Relaxed point defects in RuMg9TlRb3F30N6H24 (P1)

Each is one defect in a periodic cell, named by the atoms that it adds and removes. Nearby atoms may have rearranged, and its site needn't be the most stable one. Unless it was free, the lattice is the bulk crystal's, which may come from another functional.

F in place of one Rb atom (F31H24Mg9N6Rb2RuTl, charge -4), loosely relaxed in r2SCAN:
74
Lattice="-9.0809 0.0205 0.0152 1.8297 0.7907 -8.8767 3.6515 -8.3551 -0.0065" pbc="T T T"
F -1.539 -6.325 -8.799
N 1.021 -2.422 -8.619
H -2.99 -4.264 -8.3
H 1.327 -3.356 -8.348
Mg 0.087 -5.9 -7.983
F 4.389 -5.895 -7.96
F -1.815 -1.774 -7.948
Ru -2.942 -7.455 -7.792
H 0.815 -1.83 -7.801
F 1.83 -5.032 -7.602
F -5.13 -0.488 -7.564
H 3.357 -7.087 -7.265
H -1.089 -0.204 -7.295
F -0.778 -4.252 -7.07
Mg -5.418 -4.246 -7.135
F 1.262 -0.553 -6.924
N 2.737 -7.724 -6.734
F -3.601 -3.551 -6.691
H 1.841 -7.287 -6.487
F 0.219 -6.836 -6.201
Mg -1.839 -2.707 -6.195
F -6.33 -2.814 -6.12
H -0.41 0.349 -5.885
Tl -2.65 -6.15 -5.653
H 0.312 -4.383 -5.741
F -0.069 -2.075 -5.568
F 3.519 -5.341 -5.372
Mg 1.841 -1.254 -5.281
F -2.726 -1.162 -5.303
H 1.8 -4.956 -5.187
N 0.888 -4.577 -4.909
H -5.023 -2.799 -4.911
F -5.502 -0.442 -4.645
Mg -3.666 0.372 -4.542
H 1.045 -3.704 -4.396
F 0.828 0.326 -4.412
H 0.4 -5.253 -4.314
F -1.846 -3.566 -4.314
H -3.599 -3.427 -4.251
F 1.828 -7.188 -4.045
N -4.507 -2.99 -4.043
Mg -5.406 -6.325 -3.645
F 1.831 -2.31 -3.608
F -0.707 -6.413 -3.461
H -5.071 -3.615 -3.46
H -4.33 -2.108 -3.542
Rb -0.943 -1.305 -2.961
H -6.094 -0.158 -3.004
F -3.669 -5.537 -2.89
F 2.748 -4.757 -2.805
Mg -1.806 -4.809 -2.715
F -3.718 -0.69 -2.715
F 0.038 -4.046 -2.328
H -3.306 -7.323 -2.193
N -6.478 0.132 -2.098
F 3.608 -7.17 -1.952
Mg 1.855 -3.302 -1.827
F -2.748 -3.233 -1.738
H -7.161 -0.557 -1.718
H -2.084 -8.127 -1.402
F -5.419 -2.53 -1.407
Rb 1.025 -6.683 -1.326
F 0.96 -1.785 -1.169
H -4.993 -5.842 -0.905
F -1.646 -5.624 -0.909
H -4.918 -4.136 -0.815
Mg -3.78 -1.639 -0.839
H -3.574 -5.094 -0.525
F -2.089 -0.894 -0.516
N -4.586 -5.02 -0.418
H -1.621 -3.274 -0.363
H -0.054 -2.694 -0.233
F -0.912 -8.266 -0.092
F 1.83 -4.274 -0.106

F in place of one Rb atom (F31H24Mg9N6Rb2RuTl, charge -3, atomic moments summing to 1 μB), loosely relaxed in r2SCAN:
74
Lattice="-9.0809 0.0205 0.0152 1.8297 0.7907 -8.8767 3.6515 -8.3551 -0.0065" pbc="T T T"
F -1.56 -6.316 -8.772
N 1.022 -2.43 -8.602
H -2.975 -4.191 -8.333
H 1.333 -3.362 -8.329
Mg 0.104 -5.89 -8
Ru -3.009 -7.496 -7.911
F 4.473 -5.961 -7.905
F -1.811 -1.779 -7.946
H 0.797 -1.846 -7.787
F 1.862 -5.068 -7.589
F -5.209 -0.411 -7.556
H 3.262 -7.117 -7.265
H -1.161 -0.243 -7.262
Mg -5.404 -4.265 -7.124
F -0.79 -4.287 -7.045
F 1.241 -0.524 -6.92
F -3.568 -3.613 -6.685
N -0.986 0.604 -6.709
H 1.768 -7.32 -6.467
F 0.123 -6.842 -6.199
Mg -1.83 -2.715 -6.196
F -6.314 -2.809 -6.132
H -0.466 0.344 -5.868
Tl -2.637 -6.128 -5.65
H 0.34 -4.381 -5.732
F -0.068 -2.083 -5.565
F 3.582 -5.358 -5.37
Mg 1.811 -1.28 -5.276
F -2.737 -1.177 -5.301
H 1.824 -4.969 -5.189
N 0.918 -4.583 -4.905
H -5.02 -2.78 -4.911
F -5.535 -0.371 -4.71
Mg -3.664 0.364 -4.517
H 1.086 -3.717 -4.384
F 0.844 0.36 -4.437
H 0.427 -5.258 -4.31
F -1.859 -3.646 -4.343
H -3.592 -3.386 -4.236
F 1.815 -7.182 -4.039
N -4.51 -2.969 -4.038
Mg 3.665 -6.35 -3.646
F 1.839 -2.309 -3.602
F -0.768 -6.385 -3.504
H -5.072 -3.609 -3.468
H -4.353 -2.09 -3.526
F -3.617 -5.557 -2.984
Rb -0.934 -1.316 -2.966
H -6.092 -0.146 -3.013
F -6.309 -4.737 -2.786
Mg -1.784 -4.786 -2.673
F -3.731 -0.667 -2.722
F 0.052 -4.053 -2.316
H -3.31 -7.328 -2.192
N -6.476 0.131 -2.104
F -5.449 -7.144 -1.911
Mg 1.871 -3.31 -1.815
F -2.733 -3.224 -1.746
H -7.152 -0.57 -1.738
H -2.079 -8.133 -1.409
F -5.411 -2.513 -1.397
Rb 1.024 -6.674 -1.33
F 0.971 -1.797 -1.148
H -4.966 -5.798 -0.93
F -1.649 -5.625 -0.891
H -4.877 -4.093 -0.86
Mg -3.764 -1.626 -0.84
H -3.542 -5.056 -0.537
F -2.07 -0.873 -0.51
N -4.556 -4.975 -0.449
H -1.616 -3.286 -0.352
H -0.053 -2.702 -0.216
F -0.921 -8.269 -0.083
F 1.861 -4.299 -0.088

F in place of one Rb atom (F31H24Mg9N6Rb2RuTl, charge +1, atomic moments summing to 0.9 μB), loosely relaxed in r2SCAN:
74
Lattice="-9.0809 0.0205 0.0152 1.8297 0.7907 -8.8767 3.6515 -8.3551 -0.0065" pbc="T T T"
Ru -6.988 0.652 -8.692
H 1.835 -2.105 -8.583
N 0.973 -2.602 -8.364
F -1.876 -6.434 -8.346
H -2.978 -4.067 -8.314
H 1.215 -3.593 -8.25
F -4.34 -6.191 -8.003
Mg 0.097 -5.949 -7.966
F -1.748 -1.715 -8.006
F -5.539 -0.327 -7.977
F 1.898 -5.119 -7.604
H 0.574 -2.264 -7.476
H 3.164 -7.106 -7.211
H -1.234 -0.266 -7.207
Mg -5.459 -4.117 -7.079
F -0.835 -4.348 -7.031
F 1.566 -0.006 -6.926
F -3.557 -3.684 -6.715
N -1.036 0.585 -6.661
H 1.718 -7.352 -6.398
Mg -1.852 -2.703 -6.27
F 0.041 -6.885 -6.195
F -6.327 -2.658 -6.149
F 0.012 -1.966 -5.811
H -0.497 0.333 -5.829
H 0.325 -4.349 -5.715
Tl -2.544 -6.084 -5.638
F 3.648 -5.331 -5.469
F -2.74 -1.205 -5.331
H 1.805 -4.973 -5.233
Mg -7.253 -1.176 -5.23
N 0.928 -4.556 -4.907
H -5.065 -2.708 -4.861
F -5.498 -0.298 -4.772
F -1.898 -3.831 -4.452
Mg -3.611 0.352 -4.496
F 4.505 -7.96 -4.421
H 1.146 -3.69 -4.398
H 0.437 -5.214 -4.293
H -3.634 -3.382 -4.281
F 1.855 -7.18 -3.979
N -4.526 -2.948 -4.019
Mg 3.643 -6.302 -3.772
F -0.874 -6.34 -3.583
F 1.774 -2.269 -3.558
H -4.323 -2.092 -3.49
H -5.077 -3.59 -3.439
Rb -0.981 -1.447 -3.197
F -3.615 -5.638 -3.123
H -5.87 -0.055 -3.103
F -6.278 -4.832 -2.706
Mg -1.805 -4.758 -2.605
F -3.64 -0.649 -2.634
H -3.094 -7.224 -2.348
F 0.008 -4.03 -2.223
N -6.332 0.2 -2.218
H -7.058 -0.491 -2.025
Mg 1.831 -3.315 -1.812
F -2.688 -3.154 -1.693
H -1.999 -8.147 -1.453
F -5.305 -7.538 -1.524
Rb 0.948 -6.604 -1.356
F -5.505 -2.472 -1.39
F 0.777 -1.606 -1.149
H -4.992 -5.673 -0.887
F -1.842 -5.746 -0.851
H -4.842 -4.012 -0.869
Mg -3.834 -1.66 -0.877
H -3.52 -5.008 -0.509
N -4.535 -4.887 -0.428
F -1.486 -0.829 -0.356
H -1.535 -3.281 -0.252
F -0.892 -8.31 -0.073
F 1.831 -4.245 -0.052

F in place of one Mg atom (F31H24Mg8N6Rb3RuTl, charge -3), loosely relaxed in r2SCAN:
74
Lattice="-9.0809 0.0205 0.0152 1.8297 0.7907 -8.8767 3.6515 -8.3551 -0.0065" pbc="T T T"
H 2.062 -2.72 -8.844
F -1.737 -6.873 -8.475
H -2.23 -4.135 -8.453
N 1.118 -2.756 -8.371
Mg -0.098 -6.017 -8.062
F 4.441 -6.457 -7.961
H -4.311 -4.228 -8.03
F -1.701 -1.715 -7.961
H 1.13 -3.697 -7.937
H 1.061 -2.027 -7.662
F 1.551 -5.296 -7.601
Rb -4.547 -1.246 -7.534
F -5.079 -4.26 -7.373
H 3.314 -7.093 -7.181
F -0.842 -4.347 -7.1
F 1.847 -0.338 -7.099
H -1.192 -0.206 -7.145
N 2.643 -7.69 -6.643
H 1.757 -7.196 -6.511
F -3.241 -3.319 -6.309
F -0.017 -6.997 -6.246
Mg -1.536 -2.679 -6.159
Tl -3.113 -5.826 -5.992
F -6.404 -2.54 -5.972
H 0.633 -4.649 -5.921
F 0.093 -1.849 -5.724
H -0.597 0.459 -5.728
Mg -7.234 -1.002 -5.269
F -2.603 -1.046 -5.272
F 3.586 -5.523 -5.142
H 2.08 -4.968 -5.14
N 1.115 -4.578 -5.022
H 1.207 -3.592 -4.771
H -3.809 -3.195 -4.803
H -5.404 -2.84 -4.8
F -5.427 -0.259 -4.799
Mg 0.053 -7.883 -4.443
F 4.516 -7.946 -4.397
F -1.633 -3.734 -4.39
H 0.58 -5.071 -4.304
N -4.585 -2.983 -4.151
F 1.815 -7.163 -3.866
F 1.806 -2.114 -3.657
H -4.381 -2.138 -3.613
Mg -5.432 -6.366 -3.468
F -0.792 -6.318 -3.535
H -4.765 -3.758 -3.516
H -5.923 0.036 -3.188
F -3.583 -5.585 -3.084
Rb -0.928 -1.399 -3.088
F -6.281 -4.756 -2.697
Mg -1.771 -4.767 -2.681
F -3.643 -0.64 -2.701
F 0.044 -3.971 -2.402
N -2.632 -8.064 -2.268
H -3.02 -7.117 -2.323
Mg -7.172 -3.132 -2.06
H -7.003 -0.384 -1.955
F 3.661 -7.395 -1.85
F -2.668 -3.225 -1.753
H -1.872 -8.092 -1.58
F -5.362 -2.419 -1.465
F -7.938 -1.502 -1.234
Rb 1 -6.429 -1.121
F -1.81 -5.794 -0.946
Mg -3.642 -1.677 -0.931
H -4.865 -5.854 -0.664
H -4.977 -4.225 -0.737
F -1.893 -0.926 -0.55
F 1.626 -3.837 -0.405
H -1.479 -3.461 -0.162
N -4.926 -5.014 -0.099
Ru 0.032 -0.206 -0.098
F -4.592 -0.071 -0.1

F in place of one Ru atom (F31H24Mg9N6Rb3Tl, charge -3), loosely relaxed in r2SCAN:
74
Lattice="-9.0809 0.0205 0.0152 1.8297 0.7907 -8.8767 3.6515 -8.3551 -0.0065" pbc="T T T"
F -5.4 -3.331 -8.851
H -3.034 -4.043 -8.474
N 0.989 -2.327 -8.517
F -1.3 -6.696 -8.272
H 1.275 -3.256 -8.197
F -1.935 -1.811 -7.974
Mg 0.261 -5.827 -7.945
H 0.918 -1.669 -7.731
H -0.655 0.061 -7.733
F 4.149 -5.737 -7.613
Rb -4.617 -0.863 -7.601
F 1.794 -4.795 -7.517
H 3.329 -6.871 -7.012
F -0.796 -4.253 -7.029
Mg -5.481 -4.076 -7.008
F 1.825 -0.397 -6.891
N -0.787 0.562 -6.838
H 1.875 -7.683 -6.611
F -3.642 -3.429 -6.598
Tl -2.825 -6.313 -6.322
F 0.248 -6.919 -6.19
Mg -1.809 -2.709 -6.209
H -0.298 0.082 -6.083
F -6.263 -2.631 -6.034
H 0.265 -4.365 -5.712
F -0.027 -1.96 -5.655
F 3.471 -5.12 -5.293
F -2.731 -1.141 -5.304
Mg -7.259 -1.16 -5.173
H 1.756 -4.913 -5.129
N 0.835 -4.54 -4.872
H -5.042 -2.786 -4.762
F -5.436 -0.324 -4.745
F 4.529 -7.929 -4.593
Mg 0.053 -7.903 -4.449
F -1.826 -3.697 -4.411
H 0.974 -3.664 -4.363
H 0.338 -5.213 -4.277
H -3.559 -3.363 -4.207
F 1.832 -7.121 -4.06
N -4.454 -2.935 -3.937
Mg -5.372 -6.252 -3.792
F 1.793 -2.256 -3.555
F -0.797 -6.34 -3.536
H -4.268 -2.032 -3.48
F -3.562 -5.521 -3.263
H -4.943 -3.562 -3.295
Rb -0.898 -1.339 -2.942
H -6.103 0.168 -2.94
Mg -1.811 -4.813 -2.676
F -6.275 -4.733 -2.714
F -3.672 -0.617 -2.697
F 3.72 -7.289 -2.282
F 0.043 -4.068 -2.262
H -3.88 -7.635 -2.157
N -2.944 -8.113 -2.053
F -2.746 -3.259 -1.774
Mg 1.869 -3.325 -1.813
H -6.828 -0.681 -1.668
H -2.376 -7.615 -1.367
F -5.476 -2.41 -1.373
Rb 1.234 -6.71 -1.237
H -5.072 -5.083 -1.201
F 1.023 -1.836 -1.027
F -1.671 -5.743 -0.901
Mg -3.765 -1.683 -0.889
H -3.646 -5.457 -0.494
F -2.075 -1.004 -0.484
N -4.654 -5.47 -0.361
H -0.121 -2.681 -0.25
H -5.073 -6.883 -0.174
H -1.719 -3.175 -0.159
F -0.783 -8.283 -0.026
F -5.366 -7.853 0.007

F in place of one H atom (F31H23Mg9N6Rb3RuTl, charge -2), loosely relaxed in r2SCAN:
74
Lattice="-9.0809 0.0205 0.0152 1.8297 0.7907 -8.8767 3.6515 -8.3551 -0.0065" pbc="T T T"
Ru -3.576 -7.522 -8.861
F 3.385 -3.215 -8.8
H 0.891 -1.455 -8.769
F -2.669 0.702 -8.79
H 0.169 -3.003 -8.749
F -1.671 -6.714 -8.442
H -2.607 -4.405 -8.419
H 1.822 -2.784 -8.368
Mg 0.049 -5.741 -8.254
N 0.888 -2.363 -8.304
F -1.81 -1.749 -7.913
F 4.408 -6.094 -7.788
F 1.828 -5.082 -7.622
Rb -4.522 -0.937 -7.54
H 0.617 -2.218 -7.332
H 3.283 -7.155 -7.187
H -1.172 -0.289 -7.177
Mg -5.404 -4.308 -7.131
F -7.224 -0.182 -6.992
F -0.888 -4.389 -6.819
N -0.99 0.574 -6.651
H 1.751 -7.323 -6.503
F -3.67 -3.507 -6.543
F 0.094 -6.963 -6.235
Mg -1.853 -2.773 -6.168
F -6.302 -2.737 -6.114
Tl -2.619 -6.103 -5.753
H -0.54 0.356 -5.762
H 0.365 -4.405 -5.729
F -0.002 -1.97 -5.721
F 3.58 -5.339 -5.347
Mg -7.257 -1.182 -5.277
F -2.717 -1.167 -5.295
H 1.823 -5 -5.134
N 0.926 -4.576 -4.882
F -5.435 -0.409 -4.851
H -5.051 -2.852 -4.812
Mg 0.06 -7.919 -4.461
F 0.858 0.383 -4.489
F -1.904 -3.744 -4.375
H 1.115 -3.699 -4.391
H 0.368 -5.209 -4.289
H -3.594 -3.394 -4.151
F 1.874 -7.173 -3.985
N -4.513 -2.976 -3.948
F -0.813 -6.302 -3.759
Mg -5.422 -6.304 -3.617
F 1.766 -2.246 -3.568
H -4.338 -2.074 -3.494
H -5.04 -3.583 -3.314
F -3.614 -5.626 -3.094
Rb -0.92 -1.424 -3.091
H -5.967 -0.332 -3.14
F 2.737 -4.729 -2.769
H -3.376 -7.518 -2.654
F -3.662 -0.558 -2.696
Mg -1.907 -4.817 -2.326
N -6.39 0.11 -2.326
F -0.035 -3.997 -2.153
F -5.366 -7.391 -1.909
F -2.79 -3.004 -1.908
H -1.997 -7.752 -1.791
Mg 1.81 -3.252 -1.763
H -6.91 -0.567 -1.764
F -1.304 -6.492 -1.346
Rb 1.194 -6.523 -1.302
F -5.505 -2.362 -1.332
H -4.785 -5.706 -1.005
F -8.093 -1.556 -0.971
Mg -3.701 -1.6 -0.883
H -4.868 -4.142 -0.656
F -1.876 -0.778 -0.488
F -2.459 -4.874 -0.373
N -5.103 -5.06 -0.294

F in place of one Tl atom (F31H24Mg9N6Rb3Ru, charge -2), loosely relaxed in r2SCAN:
74
Lattice="-9.0809 0.0205 0.0152 1.8297 0.7907 -8.8767 3.6515 -8.3551 -0.0065" pbc="T T T"
F -2.841 0.786 -8.857
F -1.764 -6.692 -8.691
H 1.588 -1.942 -8.725
N 0.863 -2.592 -8.421
H -2.949 -4.19 -8.285
H 1.254 -3.543 -8.268
F 4.515 -5.884 -8.015
F -1.854 -1.757 -7.953
Mg -0.215 -6.042 -7.663
F 1.823 -4.953 -7.673
Rb -4.61 -0.971 -7.554
H 0.473 -2.265 -7.533
H 3.641 -7.19 -7.271
H -0.795 -0.308 -7.188
Mg 3.62 -4.347 -7.095
F 1.835 -0.341 -7.093
F -0.878 -4.268 -7.027
F -3.65 -3.541 -6.694
N -0.613 0.565 -6.698
H 2.133 -7.301 -6.501
F -1.391 -6.941 -6.224
F 0.874 -6.731 -6.185
Mg -1.888 -2.744 -6.187
F -6.311 -2.743 -6.134
F -0.022 -1.974 -5.76
H -0.126 0.381 -5.818
H 0.306 -4.3 -5.7
F 3.528 -5.345 -5.358
F -2.822 -1.103 -5.384
Mg -7.256 -1.156 -5.272
H 1.743 -4.969 -5.155
N 0.875 -4.503 -4.869
Mg -0.171 -7.7 -4.787
H -5.093 -2.81 -4.811
F -5.487 -0.54 -4.67
F -1.91 -3.69 -4.402
H 1.096 -3.634 -4.372
F 0.862 0.359 -4.406
H 0.339 -5.132 -4.26
H -3.645 -3.423 -4.215
N -4.535 -2.976 -3.967
F 1.804 -7.153 -3.882
Mg 3.611 -6.339 -3.645
F -0.868 -6.276 -3.549
F 1.722 -2.241 -3.543
H -4.341 -2.071 -3.508
H -5.068 -3.594 -3.347
F -3.665 -5.584 -3.088
Rb -1.032 -1.344 -3.111
H -5.935 -0.131 -3.081
Mg -1.869 -4.771 -2.687
F -6.341 -4.725 -2.684
F -3.733 -0.689 -2.582
H -3.102 -7.172 -2.442
N -2.727 -8.107 -2.236
F -0.047 -3.974 -2.218
H -7.143 -0.355 -1.926
F 3.583 -7.259 -1.836
Mg 1.78 -3.261 -1.796
F -2.762 -3.197 -1.719
H -2.06 -8.042 -1.458
Rb 0.811 -6.592 -1.321
F -5.492 -2.465 -1.292
F 0.903 -1.663 -0.961
H -5.007 -5.791 -0.854
F -1.903 -5.685 -0.897
H -4.806 -4.126 -0.837
Mg -3.733 -1.607 -0.848
H -3.509 -5.164 -0.513
N -4.524 -5.008 -0.401
F -1.942 -0.847 -0.441
H -1.7 -3.418 -0.262
Ru 3.627 -8.349 -0.029
F 1.815 -4.156 -0.016

N in place of one F atom (F29H24Mg9N7Rb3RuTl, charge -2), loosely relaxed in r2SCAN:
74
Lattice="-9.0809 0.0205 0.0152 1.8297 0.7907 -8.8767 3.6515 -8.3551 -0.0065" pbc="T T T"
F 3.546 -3.371 -8.872
Ru 1.813 0.78 -8.87
H 1.642 -1.925 -8.775
F -1.693 -6.748 -8.433
N 0.912 -2.554 -8.434
H 1.311 -3.487 -8.305
F 4.383 -6.022 -7.972
Mg 0.05 -5.936 -7.999
F -1.742 -1.657 -7.925
F 1.825 -5.151 -7.604
H -3.414 -3.439 -7.604
H 0.565 -2.222 -7.529
Rb -4.552 -0.937 -7.507
H 3.308 -7.131 -7.241
H -1.104 -0.285 -7.16
Mg 3.576 -4.355 -7.071
F -0.7 -4.347 -7.042
F 1.815 -0.264 -7.041
N -3.561 -3.691 -6.624
N -0.894 0.585 -6.65
H 1.869 -7.334 -6.391
F 2.628 -2.781 -6.264
F 0.127 -6.966 -6.227
Mg -1.737 -2.784 -6.15
Tl -2.763 -5.958 -5.873
H -3.983 -3.061 -5.915
F 0.043 -1.976 -5.775
H -0.35 0.378 -5.806
H 0.426 -4.421 -5.737
F 3.499 -5.468 -5.345
Mg -7.224 -1.199 -5.285
F -2.621 -1.109 -5.329
H 1.862 -5.012 -5.071
N 0.943 -4.598 -4.866
F -5.443 -0.393 -4.787
F -1.651 -3.785 -4.372
H 1.091 -3.718 -4.364
F 0.85 0.337 -4.439
Mg -3.61 0.382 -4.43
H 0.387 -5.237 -4.29
N -4.507 -2.967 -4.083
F 1.835 -7.19 -3.962
H -5.503 -2.884 -3.929
Mg 3.648 -6.357 -3.576
H -4.219 -3.834 -3.648
H -4.076 -2.215 -3.561
F 1.747 -2.244 -3.554
F -0.8 -6.355 -3.526
F -3.559 -5.647 -3.145
Rb -0.922 -1.417 -3.086
H -5.961 -0.125 -3.105
F 2.704 -4.831 -2.696
Mg -1.777 -4.776 -2.65
F -3.606 -0.577 -2.631
H -3.085 -7.198 -2.374
N -2.703 -8.14 -2.223
F 0.034 -3.991 -2.185
F 3.641 -7.392 -1.874
H -7.091 -0.415 -1.893
Mg -7.184 -3.265 -1.758
F -2.645 -3.19 -1.712
H -1.972 -8.115 -1.503
Rb 0.961 -6.572 -1.337
H -4.712 -4.378 -1.272
F -5.507 -2.296 -1.288
F -1.733 -5.773 -0.899
Mg -3.689 -1.654 -0.898
F -8.112 -1.629 -0.925
H -4.987 -5.778 -0.507
F -1.891 -0.837 -0.477
H -3.559 -5.042 -0.356
N -4.555 -4.866 -0.4
H -1.675 -3.374 -0.251
F -0.911 -8.328 -0.051

N in place of one Rb atom (F30H24Mg9N7Rb2RuTl, charge -2), loosely relaxed in r2SCAN:
74
Lattice="-9.0809 0.0205 0.0152 1.8297 0.7907 -8.8767 3.6515 -8.3551 -0.0065" pbc="T T T"
F -1.62 -6.256 -8.702
N 1.006 -2.455 -8.599
H -2.984 -4.116 -8.371
H 1.348 -3.381 -8.343
Mg 0.123 -5.848 -7.997
F -1.815 -1.773 -7.948
Ru -6.438 0.649 -7.888
F -4.449 -6.049 -7.839
H 0.742 -1.915 -7.772
F 1.905 -5.097 -7.594
N -5.246 -0.374 -7.616
H 3.226 -7.165 -7.279
H -1.211 -0.279 -7.221
Mg -5.373 -4.302 -7.117
F -0.785 -4.29 -7.036
F 1.247 -0.461 -6.913
F -3.554 -3.631 -6.689
N -1.025 0.587 -6.699
H 1.732 -7.322 -6.475
F 0.079 -6.857 -6.218
F -6.3 -2.77 -6.179
Mg -1.832 -2.714 -6.203
H -0.51 0.361 -5.845
H 0.351 -4.369 -5.729
Tl -2.658 -6.098 -5.604
F -0.066 -2.073 -5.589
F 3.606 -5.367 -5.374
F -2.753 -1.187 -5.302
H 1.833 -4.984 -5.207
Mg 1.773 -1.294 -5.249
N 0.936 -4.589 -4.911
H -5 -2.747 -4.925
F -5.55 -0.364 -4.747
Mg -3.664 0.359 -4.5
F -1.863 -3.712 -4.377
H 1.122 -3.731 -4.38
F 0.845 0.364 -4.447
H 0.442 -5.261 -4.318
H -3.592 -3.36 -4.222
F 1.802 -7.183 -4.031
N -4.519 -2.957 -4.041
Mg 3.649 -6.366 -3.64
F 1.839 -2.328 -3.605
F -0.819 -6.377 -3.545
H -5.093 -3.616 -3.506
H -4.387 -2.09 -3.504
F -3.586 -5.575 -3.058
Rb -0.948 -1.333 -2.981
H -6.098 -0.123 -3.02
F -6.29 -4.753 -2.791
Mg -1.774 -4.781 -2.652
F -3.739 -0.649 -2.708
F 0.057 -4.09 -2.308
H -3.36 -7.355 -2.179
N -6.491 0.122 -2.105
F -5.417 -7.153 -1.886
Mg 1.879 -3.349 -1.827
F -2.72 -3.219 -1.755
H -7.141 -0.612 -1.768
H -2.089 -8.136 -1.415
F -5.419 -2.488 -1.387
Rb 1.03 -6.684 -1.322
F 0.954 -1.844 -1.175
H -4.959 -5.751 -0.953
F -1.671 -5.642 -0.882
H -4.853 -4.047 -0.913
Mg -3.75 -1.612 -0.84
H -3.532 -5.009 -0.552
N -4.546 -4.925 -0.482
F -2.044 -0.862 -0.483
H -1.628 -3.321 -0.355
H -0.085 -2.705 -0.213
F -0.973 -8.271 -0.064
F 1.887 -4.325 -0.075

N in place of one Rb atom (F30H24Mg9N7Rb2RuTl, charge -4, atomic moments summing to 1.8 μB), loosely relaxed in r2SCAN:
74
Lattice="-9.0809 0.0205 0.0152 1.8297 0.7907 -8.8767 3.6515 -8.3551 -0.0065" pbc="T T T"
F -1.601 -6.322 -8.829
H -3.043 -4.169 -8.361
Mg 0.065 -5.927 -8.002
F -1.906 -1.828 -7.952
H 1.752 -2.341 -7.925
Ru -6.511 0.674 -7.936
F 4.452 -6.077 -7.848
N -5.098 -0.44 -7.69
F 1.836 -5.189 -7.566
H 3.257 -7.214 -7.294
H -1.141 -0.355 -7.264
Mg 3.618 -4.42 -7.114
H -5.14 -1.278 -7.091
F -0.871 -4.348 -7.043
F 1.302 -0.572 -6.966
F -3.642 -3.663 -6.667
N -0.996 0.512 -6.733
H 1.748 -7.412 -6.527
F 0.135 -6.843 -6.18
F 2.743 -2.865 -6.178
Mg -1.904 -2.764 -6.215
H -0.496 0.295 -5.868
Tl -2.693 -6.222 -5.705
H 0.308 -4.336 -5.732
F -0.171 -2.078 -5.589
F 3.514 -5.401 -5.346
Mg 1.69 -1.312 -5.276
F -2.832 -1.214 -5.333
H 1.738 -5.047 -5.226
N 0.88 -4.588 -4.916
H -5.164 -2.846 -4.864
F -5.582 -0.43 -4.768
Mg -3.715 0.345 -4.544
F 0.763 0.354 -4.462
F -1.97 -3.683 -4.388
H 1.133 -3.75 -4.364
H 0.35 -5.232 -4.323
H -3.776 -3.492 -4.164
F 1.753 -7.216 -4.04
N -4.667 -3.019 -3.983
F 1.757 -2.36 -3.688
F -0.85 -6.409 -3.554
Mg 3.575 -6.34 -3.609
H -4.464 -2.125 -3.518
H -5.282 -3.587 -3.379
H -6.024 -0.034 -3.124
F -3.692 -5.551 -2.996
Rb -1.068 -1.359 -3.018
F 2.653 -4.766 -2.752
F -3.804 -0.683 -2.755
Mg -1.867 -4.756 -2.683
F -0.033 -4.076 -2.472
H -3.208 -7.197 -2.309
N -2.764 -8.112 -2.23
F 3.562 -7.167 -1.918
H -7.152 -0.462 -1.899
F -2.86 -3.228 -1.819
H -2.037 -8.068 -1.512
Mg 1.501 -3.235 -1.454
F 0.98 -1.438 -1.462
F -5.552 -2.538 -1.351
Rb 0.975 -6.685 -1.337
H -4.974 -5.811 -0.937
F -1.69 -5.635 -0.916
H -4.992 -4.113 -0.902
Mg -3.853 -1.693 -0.84
N -4.605 -4.962 -0.47
H -3.589 -4.971 -0.545
F -2.154 -0.916 -0.536
H -1.016 -2.456 -0.165
F -0.935 -8.268 -0.112
H -0.915 -4.09 -0.074
F -7.106 -4.445 -0.003
N -0.372 -3.234 -0.011

N in place of one Rb atom (F30H24Mg9N7Rb2RuTl, charge -3, atomic moments summing to 0.8 μB), loosely relaxed in r2SCAN:
74
Lattice="-9.0809 0.0205 0.0152 1.8297 0.7907 -8.8767 3.6515 -8.3551 -0.0065" pbc="T T T"
F -1.582 -6.368 -8.69
N 0.975 -2.443 -8.619
H -3.021 -4.17 -8.341
H 1.312 -3.369 -8.35
Mg 0.119 -5.852 -7.989
F -1.796 -1.768 -7.96
F 4.439 -5.892 -7.822
H 0.721 -1.891 -7.796
Ru -6.063 0.358 -7.782
F 1.835 -4.999 -7.611
N -4.816 -0.671 -7.442
H -1.088 -0.186 -7.31
H 3.358 -7.056 -7.25
F -0.833 -4.289 -7.058
Mg -5.424 -4.223 -7.119
F 1.373 -0.502 -6.938
N 2.735 -7.712 -6.738
F -3.589 -3.558 -6.7
H 1.835 -7.282 -6.493
F 0.193 -6.785 -6.198
Mg -1.856 -2.694 -6.214
F -6.347 -2.783 -6.12
H -0.43 0.359 -5.878
Tl -2.735 -6.177 -5.785
H 0.31 -4.366 -5.728
F -0.069 -2.049 -5.62
F 3.511 -5.326 -5.349
F -2.715 -1.171 -5.27
H 1.792 -4.96 -5.185
Mg 1.781 -1.287 -5.237
N 0.884 -4.573 -4.902
H -5.01 -2.76 -4.918
F -5.573 -0.395 -4.631
Mg -3.686 0.37 -4.552
F 0.822 0.362 -4.465
F -1.854 -3.676 -4.375
H 1.052 -3.712 -4.373
H 0.387 -5.251 -4.318
H -3.6 -3.398 -4.247
F 1.794 -7.176 -4.021
N -4.51 -2.965 -4.044
Mg 3.642 -6.342 -3.652
F -0.832 -6.38 -3.56
F 1.796 -2.325 -3.593
H -5.083 -3.602 -3.483
H -4.346 -2.092 -3.526
F -3.624 -5.567 -3.02
Rb -0.969 -1.32 -2.987
H -6.099 -0.117 -3.017
F 2.762 -4.764 -2.789
Mg -1.807 -4.796 -2.694
F -3.74 -0.655 -2.713
F 0.026 -4.087 -2.309
H -3.357 -7.337 -2.182
N -6.495 0.137 -2.101
F -5.438 -7.158 -1.917
Mg 1.855 -3.327 -1.82
F -2.748 -3.233 -1.766
H -7.154 -0.585 -1.753
H -2.097 -8.118 -1.409
F -5.422 -2.516 -1.418
Rb 1.032 -6.68 -1.313
F 0.924 -1.816 -1.191
H -4.985 -5.83 -0.913
F -1.71 -5.648 -0.901
H -4.885 -4.125 -0.898
Mg -3.781 -1.62 -0.843
H -3.561 -5.072 -0.525
N -4.577 -4.995 -0.451
F -2.071 -0.887 -0.516
H -1.659 -3.31 -0.374
H -0.114 -2.696 -0.23
F -0.93 -8.241 -0.086
F 1.828 -4.281 -0.098
